Relaxed crystal structures

Zr7In3N2 (Cmmm), relaxed in r2SCAN:
{"group": "Cmmm", "cell": {"a": 4.428, "b": 23.437, "c": 4.411}, "sites": [["Zr", "2a", 0, 0, 0], ["Zr", "4i", 0, 0.1994, 0], ["Zr", "4i", 0, 0.3997, 0], ["Zr", "4j", 0, 0.0987, 0.5], ["In", "2c", 0.5, 0, 0.5], ["In", "4j", 0, 0.3026, 0.5], ["N", "4i", 0, 0.1, 0]]}

InZr4N5 (I4/m), relaxed in r2SCAN:
{"group": "I4/m", "cell": {"a": 7.301, "c": 4.589}, "sites": [["In", "2a", 0, 0, 0], ["Zr", "8h", 0.1989, 0.3956, 0], ["N", "2b", 0, 0, 0.5], ["N", "8h", 0.2989, 0.0964, 0]]}

InN (Fm-3m), relaxed in r2SCAN:
{"group": "Fm-3m", "cell": {"a": 4.655}, "sites": [["In", "4a", 0, 0, 0], ["N", "4b", 0.5, 0.5, 0.5]]}

InZr4N4 (I4/mmm), relaxed in r2SCAN:
{"group": "I4/mmm", "cell": {"a": 3.19, "c": 25.371}, "sites": [["In", "2a", 0, 0, 0], ["N", "4e", 0, 0, 0.1173], ["Zr", "4e", 0, 0, 0.2055], ["N", "4e", 0, 0, 0.3007], ["Zr", "4e", 0, 0, 0.3884]]}

InZr4N4 (I4/mmm), relaxed in r2SCAN:
{"group": "I4/mmm", "cell": {"a": 3.185, "c": 26.791}, "sites": [["In", "2a", 0, 0, 0], ["Zr", "4e", 0, 0, 0.1187], ["N", "4e", 0, 0, 0.2018], ["Zr", "4e", 0, 0, 0.2923], ["N", "4e", 0, 0, 0.3762]]}

Zr2InSn3 (C2), relaxed in r2SCAN:
{"group": "C2", "cell": {"a": 5.689, "b": 9.654, "c": 5.744, "beta": 119.42}, "sites": [["Zr", "2a", 0, 0, 0], ["In", "2a", 0, 0.3322, 0], ["Sn", "2a", 0, 0.673, 0], ["Zr", "2b", 0, 0.7484, 0.5], ["Sn", "2b", 0, 0.0785, 0.5], ["Sn", "2b", 0, 0.4163, 0.5]]}

Zr2InSn3H4 (C2), relaxed in r2SCAN:
{"group": "C2", "cell": {"a": 6.107, "b": 10.118, "c": 5.87, "beta": 120.71}, "sites": [["Zr", "2a", 0, 0, 0], ["In", "2a", 0, 0.3651, 0], ["Sn", "2a", 0, 0.6594, 0], ["Zr", "2b", 0, 0.7369, 0.5], ["Sn", "2b", 0, 0.1107, 0.5], ["Sn", "2b", 0, 0.4123, 0.5], ["H", "4c", 0.0511, 0.8901, 0.7372], ["H", "4c", 0.1916, 0.173, 0.1591]]}

InZr4N5 (R-3m), relaxed in r2SCAN:
{"group": "R-3m", "cell": {"a": 3.263, "c": 44.36}, "sites": [["In", "3a", 0, 0, 0], ["N", "6c", 0, 0, 0.0535], ["Zr", "6c", 0, 0, 0.4078], ["N", "6c", 0, 0, 0.2258], ["Zr", "6c", 0, 0, 0.1376], ["N", "3b", 0, 0, 0.5]]}

InZr4N5 (R-3m), relaxed in r2SCAN:
{"group": "R-3m", "cell": {"a": 3.267, "c": 45.38}, "sites": [["In", "3a", 0, 0, 0], ["N", "6c", 0, 0, 0.277], ["Zr", "6c", 0, 0, 0.4092], ["N", "6c", 0, 0, 0.1093], ["Zr", "6c", 0, 0, 0.1953], ["N", "3b", 0, 0, 0.5]]}

InZr2N3 (P-3m1), relaxed in r2SCAN:
{"group": "P-3m1", "cell": {"a": 3.286, "c": 9.268}, "sites": [["In", "1a", 0, 0, 0], ["N", "2d", "1/3", "2/3", 0.2427], ["Zr", "2d", "2/3", "1/3", 0.3458], ["N", "1b", 0, 0, 0.5]]}

InZr2N3 (R-3m), relaxed in r2SCAN:
{"group": "R-3m", "cell": {"a": 3.278, "c": 28.125}, "sites": [["In", "3a", 0, 0, 0], ["N", "6c", 0, 0, 0.0823], ["Zr", "6c", 0, 0, 0.2176], ["N", "3b", 0, 0, 0.5]]}

Li2In3Zr10N15 (C2), relaxed in r2SCAN:
{"group": "C2", "cell": {"a": 16.813, "b": 9.715, "c": 9.18, "beta": 105.68}, "sites": [["Zr", "2a", 0, -0.0001, 0], ["In", "2a", 0, 0.3392, 0], ["In", "2a", 0, 0.6732, 0], ["Zr", "2b", 0, 0, 0.5], ["Zr", "2b", 0, 0.3254, 0.5], ["Zr", "2b", 0, 0.6854, 0.5], ["In", "4c", 0.1038, 0.1657, 0.799], ["Zr", "4c", 0.1016, 0.5081, 0.7911], ["Li", "4c", 0.1003, 0.8368, 0.798], ["Zr", "4c", 0.0999, 0.17, 0.3067], ["Zr", "4c", 0.1018, 0.5028, 0.3139], ["Zr", "4c", 0.0977, 0.8392, 0.3028], ["Zr", "4c", 0.1939, 0.004, 0.5895], ["Li", "4c", 0.2013, 0.3372, 0.6009], ["In", "4c", 0.2014, 0.6724, 0.5987], ["Zr", "4c", 0.196, 0.0015, 0.1059], ["Zr", "4c", 0.2048, 0.3388, 0.1039], ["Zr", "4c", 0.1986, 0.6777, 0.1027], ["N", "4c", 0.0028, 0.0062, 0.2485], ["N", "4c", -0.0001, 0.3423, 0.2506], ["N", "4c", 0.0018, 0.6607, 0.2527], ["N", "4c", 0.1009, 0.173, 0.0507], ["N", "4c", 0.1038, 0.5038, 0.0518], ["N", "4c", 0.101, 0.8357, 0.0551], ["N", "4c", 0.1004, 0.1702, 0.5515], ["N", "4c", 0.0975, 0.5054, 0.5493], ["N", "4c", 0.1015, 0.8374, 0.552], ["N", "4c", 0.1986, 0.0045, 0.3478], ["N", "4c", 0.1973, 0.3394, 0.3413], ["N", "4c", 0.196, 0.6663, 0.3434], ["N", "4c", 0.2062, 0.0059, 0.8549], ["N", "4c", 0.2017, 0.3402, 0.8597], ["N", "4c", 0.2017, 0.6674, 0.8565]]}

Zr3Ni3InSb2 (Imm2), relaxed in r2SCAN:
{"group": "Imm2", "cell": {"a": 4.324, "b": 12.956, "c": 6.104}, "sites": [["In", "2a", 0, 0, 0], ["Sb", "4d", 0, 0.3321, -0.0077], ["Zr", "2a", 0, 0, 0.5031], ["Zr", "4d", 0, 0.3384, 0.4914], ["Ni", "2b", 0, 0.5, 0.7562], ["Ni", "4d", 0, 0.1698, 0.7391]]}

Zr3Ni3InSb2 (Imm2), relaxed in LDA:
{"group": "Imm2", "cell": {"a": 4.254, "b": 12.743, "c": 6.005}, "sites": [["In", "2a", 0, 0, 0], ["Sb", "4d", 0, 0.3321, -0.0073], ["Zr", "2a", 0, 0, 0.503], ["Zr", "4d", 0, 0.3382, 0.4917], ["Ni", "2b", 0, 0.5, 0.7564], ["Ni", "4d", 0, 0.1696, 0.7394]]}

Zr2Ni2InSb (P-4m2), relaxed in LDA:
{"group": "P-4m2", "cell": {"a": 4.253, "c": 6.007}, "sites": [["In", "1a", 0, 0, 0], ["Sb", "1c", 0.5, 0.5, 0.5], ["Zr", "1b", 0.5, 0.5, 0], ["Zr", "1d", 0, 0, 0.5], ["Ni", "2g", 0, 0.5, 0.26]]}

Zr2NiCuInSn (R3m), relaxed in LDA:
{"group": "R3m", "cell": {"a": 4.28, "c": 20.955}, "sites": [["In", "3a", 0, 0, 0], ["Ni", "3a", 0, 0, 0.1255], ["Zr", "3a", 0, 0, 0.248], ["Sn", "3a", 0, 0, 0.4983], ["Cu", "3a", 0, 0, 0.6237], ["Zr", "3a", 0, 0, 0.7505]]}

Zr4Cu4In3Sn (P-43m), relaxed in r2SCAN:
{"group": "P-43m", "cell": {"a": 6.199}, "sites": [["Sn", "1a", 0, 0, 0], ["In", "3c", 0, 0.5, 0.5], ["Zr", "1b", 0.5, 0.5, 0.5], ["Zr", "3d", 0.5, 0, 0], ["Cu", "4e", 0.2492, 0.2492, 0.2492]]}

Zr4Cu4In3Ge (P-43m), relaxed in r2SCAN:
{"group": "P-43m", "cell": {"a": 6.135}, "sites": [["Ge", "1a", 0, 0, 0], ["In", "3c", 0, 0.5, 0.5], ["Zr", "1b", 0.5, 0.5, 0.5], ["Zr", "3d", 0.5, 0, 0], ["Cu", "4e", 0.2436, 0.2436, 0.2436]]}
